Relaxed structures from a DFT study of Pd6P (P21/c)

They can include metastable forms and reference structures, such as a clean host or a free molecule. Learned potentials proposed many of the starting structures, and made any amorphous part.

A crystal (Pd6P), relaxed in rev-vdW-DF2:
{"group": "P2_1/c", "cell": {"a": 5.702, "b": 9.551, "c": 8.275, "beta": 110.32}, "sites": [["P", "4e", 0.123, 0.7392, 0.2491], ["Pd", "4e", 0.042, 0.135, 0.065], ["Pd", "4e", 0.134, 0.0793, 0.7486], ["Pd", "4e", 0.2271, 0.1343, 0.4321], ["Pd", "4e", 0.2884, 0.6338, 0.0642], ["Pd", "4e", 0.3807, 0.5802, 0.7482], ["Pd", "4e", 0.4717, 0.6328, 0.4319]]}
